Relaxed structures: P-3m1 MgCl2(0001) on R-3m RbSmO2(0001)

2 cells of MgCl2(0001) on 2 of RbSmO2(0001), with [11-20] along [11-20]; the film is strained by −1.2% and −1.2% in the plane and +1.8% along its normal. The learned potential PET-MAD placed the film on the substrate, for up to three pairs of terminations. DFT then relaxed up to 6 Å on each side of the interface, with the rest of the substrate held and the rest of the film rigid, and the same atoms of each slab alone.

The interface (16 Cl, 8 Mg, 12 O, 6 Rb and 6 Sm atoms), relaxed in r2SCAN+rVV10:
48
Lattice="-1.786 3.0935 0 -5.358 -3.0935 0 0 0 56" pbc="T T F"
Rb -3.702 -0.078 6.979
O -1.861 -1.074 8.789
O -5.316 -1.005 8.91
Sm -1.775 1.038 9.862
Sm -3.591 -2.072 9.998
O -0.042 -0.023 11.035
O -3.551 0.014 11.088
Rb -5.358 -1.031 13.12
Rb -1.786 -1.031 13.12
O -3.572 -2.062 15.193
O -1.786 1.031 15.193
Sm -3.572 0 16.372
Sm 0 0 16.372
O -5.358 -1.031 17.551
O -1.786 -1.031 17.551
Rb -3.572 -2.062 19.624
Rb -1.786 1.031 19.624
O -5.324 -3.069 21.721
O -3.622 -0.024 21.652
Sm -1.788 -1.027 22.766
Sm -5.389 -1.044 22.95
O -1.858 0.995 23.946
O -3.501 -2.015 24.084
Rb -3.464 0.073 25.789
Cl -3.568 -2 28.695
Cl -1.775 1.1 28.693
Mg -5.356 -0.968 30.081
Mg -1.776 -0.963 30.078
Cl -5.352 -3.027 31.469
Cl -3.568 0.065 31.462
Cl -3.579 -1.994 34.561
Cl -1.792 1.099 34.561
Mg -5.365 -0.963 35.949
Mg -1.793 -0.963 35.949
Cl -5.364 -3.025 37.334
Cl -3.578 0.069 37.334
Cl -3.579 -1.994 40.513
Cl -1.792 1.099 40.513
Mg -5.365 -0.963 41.9
Mg -1.793 -0.963 41.9
Cl -5.364 -3.025 43.286
Cl -3.578 0.069 43.286
Cl -3.581 -1.99 46.374
Cl -1.795 1.103 46.374
Mg -5.367 -0.957 47.757
Mg -1.795 -0.957 47.757
Cl -5.367 -3.021 49.148
Cl -3.581 0.073 49.148

The strained slab of P-3m1 MgCl2(0001) alone (16 Cl and 8 Mg atoms), relaxed in r2SCAN+rVV10:
24
Lattice="-1.786 3.0935 0 -5.358 -3.0935 0 0 0 33.6" pbc="T T F"
Cl -3.595 -1.988 6.572
Cl -1.809 1.105 6.572
Mg -5.382 -0.955 7.963
Mg -1.81 -0.955 7.963
Cl -5.381 -3.019 9.344
Cl -3.595 0.074 9.344
Cl -3.59 -1.993 12.44
Cl -1.804 1.101 12.44
Mg -5.377 -0.961 13.828
Mg -1.805 -0.961 13.828
Cl -5.376 -3.023 15.214
Cl -3.59 0.07 15.214
Cl -3.59 -1.993 18.392
Cl -1.804 1.101 18.392
Mg -5.377 -0.961 19.78
Mg -1.805 -0.961 19.78
Cl -5.376 -3.023 21.166
Cl -3.59 0.07 21.166
Cl -3.592 -1.989 24.254
Cl -1.806 1.105 24.254
Mg -5.379 -0.956 25.637
Mg -1.807 -0.956 25.637
Cl -5.378 -3.019 27.027
Cl -3.592 0.074 27.027
